Relaxed surfaces of Ta4B4SiGa (P2/c)

Miller indices refer to the conventional cell with roughly a = 4.6 Å, b = 11.3 Å, c = 4.6 Å, beta = 92.2°. A slab's termination, or an adsorbate's site, needn't be the most stable one. Unless it was free, the lattice is the bulk crystal's, which may come from another functional.

A (010) slab (16 B, 4 Ga, 4 Si and 16 Ta atoms), relaxed in RPBE with the first 19 atoms held:
40
Lattice="6.3388 0 0 -0.0033 6.6557 0 0 0 26.3179" pbc="T T F"
Ga 5.544 5.824 5.505
Si 5.545 2.496 6.476
Si 2.374 5.824 6.483
Ta 0.797 0.841 7.803
Ta 3.956 0.84 7.799
Ta 0.795 4.152 7.799
Ta 3.955 4.151 7.803
B 2.376 2.496 8.566
B 5.545 2.496 8.641
B 2.374 5.824 8.643
B 5.544 5.824 8.577
B 0.794 2.499 9.582
B 3.958 2.492 9.582
B 0.787 5.82 9.582
B 3.962 5.827 9.582
Ta 2.377 0.833 10.35
Ta 5.545 0.831 10.35
Ta 2.374 4.159 10.35
Ta 5.545 4.161 10.35
Ta 0.785 2.498 12.187
Ta 3.966 2.494 12.187
Ta 0.788 5.822 12.196
Ta 3.96 5.825 12.196
B 2.371 0.828 12.938
B 2.38 4.164 12.938
B 5.551 0.828 12.962
B 5.54 4.164 12.962
B 3.967 0.827 13.921
B 0.785 4.165 13.921
B 0.788 0.83 13.952
B 3.964 4.162 13.952
Ta 2.376 2.496 14.69
Ta 5.545 2.496 14.748
Ta 2.374 5.824 14.743
Ta 5.544 5.824 14.779
Si 3.895 0.894 16.146
Si 0.857 4.098 16.146
Ga 0.739 0.732 16.81
Ga 4.012 4.259 16.81
Ga 2.376 2.496 18.027

A (010) slab with CO added as an adsorbate (16 B, 1 C, 4 Ga, 1 O, 4 Si and 16 Ta atoms), relaxed in RPBE with the first 21 atoms held:
42
Lattice="6.3388 0 0 -0.0033 6.6557 0 0 0 26.3179" pbc="T T F"
Ga 2.376 2.496 5.782
Ga 0.731 0.732 6.991
Ga 4.02 4.259 6.991
Si 3.902 0.891 7.67
Si 0.85 4.1 7.67
Ta 5.544 5.824 9.045
Ta 2.376 2.496 9.114
Ta 5.545 2.496 9.067
Ta 2.374 5.824 9.064
B 0.792 0.832 9.893
B 3.961 0.832 9.9
B 0.79 4.16 9.9
B 3.96 4.16 9.893
B 2.374 0.828 10.849
B 5.549 0.836 10.849
B 2.378 4.163 10.849
B 5.541 4.156 10.849
Ta 0.791 2.495 11.617
Ta 3.961 2.497 11.617
Ta 0.79 5.825 11.617
Ta 3.958 5.823 11.617
Ta 2.384 0.834 13.474
Ta 5.541 0.83 13.476
Ta 2.381 4.159 13.454
Ta 5.538 4.164 13.46
B 0.8 2.496 14.202
B 3.948 2.484 14.246
B 0.781 5.823 14.201
B 3.97 5.829 14.24
B 2.371 2.503 15.227
B 5.54 2.494 15.175
B 2.378 5.829 15.167
B 5.532 5.83 15.241
Ta 0.789 0.833 15.999
Ta 0.796 4.151 15.952
Ta 3.962 4.153 16.018
Ta 3.92 0.863 16.16
Si 5.647 2.559 17.342
Si 2.299 5.724 17.331
C 3.427 1.35 18.167
Ga 5.605 5.729 18.443
O 3.141 1.614 19.272

A (010) slab with CO added as an adsorbate (16 B, 1 C, 4 Ga, 1 O, 4 Si and 16 Ta atoms), relaxed in RPBE with the first 19 atoms held:
42
Lattice="6.3388 0 0 -0.0033 6.6557 0 0 0 26.3179" pbc="T T F"
Ga 5.544 5.824 5.505
Si 5.545 2.496 6.476
Si 2.374 5.824 6.483
Ta 0.797 0.841 7.803
Ta 3.956 0.84 7.799
Ta 0.795 4.152 7.799
Ta 3.955 4.151 7.803
B 2.376 2.496 8.566
B 5.545 2.496 8.641
B 2.374 5.824 8.643
B 5.544 5.824 8.577
B 0.794 2.499 9.582
B 3.958 2.492 9.582
B 0.787 5.82 9.582
B 3.962 5.827 9.582
Ta 2.377 0.833 10.35
Ta 5.545 0.831 10.35
Ta 2.374 4.159 10.35
Ta 5.545 4.161 10.35
Ta 0.788 2.494 12.189
Ta 3.964 2.501 12.187
Ta 0.79 5.822 12.204
Ta 3.957 5.82 12.197
B 2.37 0.83 12.938
B 5.55 0.83 12.943
B 2.382 4.167 12.948
B 5.54 4.162 12.966
B 3.96 0.829 13.889
B 0.789 4.155 13.924
B 0.794 0.83 13.953
B 3.965 4.165 13.955
Ta 2.389 2.5 14.718
Ta 5.539 2.472 14.745
Ta 2.382 5.835 14.772
Ta 5.533 5.843 14.77
Si 3.899 0.895 16.154
Si 0.762 4.155 16.175
Ga 0.88 0.91 16.71
Ga 4.012 4.177 16.659
Ga 2.08 3.055 18.022
C 3.557 1.075 18.141
O 3.91 0.622 19.164

A (010) slab (16 B, 4 Ga, 4 Si and 16 Ta atoms), relaxed in RPBE with the first 21 atoms held:
40
Lattice="6.3388 0 0 -0.0033 6.6557 0 0 0 26.3179" pbc="T T F"
Ga 2.376 2.496 5.782
Ga 0.731 0.732 6.991
Ga 4.02 4.259 6.991
Si 3.902 0.891 7.67
Si 0.85 4.1 7.67
Ta 5.544 5.824 9.045
Ta 2.376 2.496 9.114
Ta 5.545 2.496 9.067
Ta 2.374 5.824 9.064
B 0.792 0.832 9.893
B 3.961 0.832 9.9
B 0.79 4.16 9.9
B 3.96 4.16 9.893
B 2.374 0.828 10.849
B 5.549 0.836 10.849
B 2.378 4.163 10.849
B 5.541 4.156 10.849
Ta 0.791 2.495 11.617
Ta 3.961 2.497 11.617
Ta 0.79 5.825 11.617
Ta 3.958 5.823 11.617
Ta 2.378 0.834 13.463
Ta 5.544 0.827 13.467
Ta 2.373 4.157 13.463
Ta 5.546 4.165 13.467
B 0.799 2.496 14.22
B 3.954 2.495 14.221
B 0.78 5.823 14.224
B 3.968 5.823 14.225
B 2.376 2.496 15.243
B 5.545 2.496 15.169
B 2.374 5.824 15.164
B 5.543 5.823 15.239
Ta 0.798 0.841 16.011
Ta 3.956 0.838 16.015
Ta 0.797 4.151 16.013
Ta 3.953 4.153 16.011
Si 5.545 2.497 17.335
Si 2.374 5.824 17.327
Ga 5.527 5.824 18.312
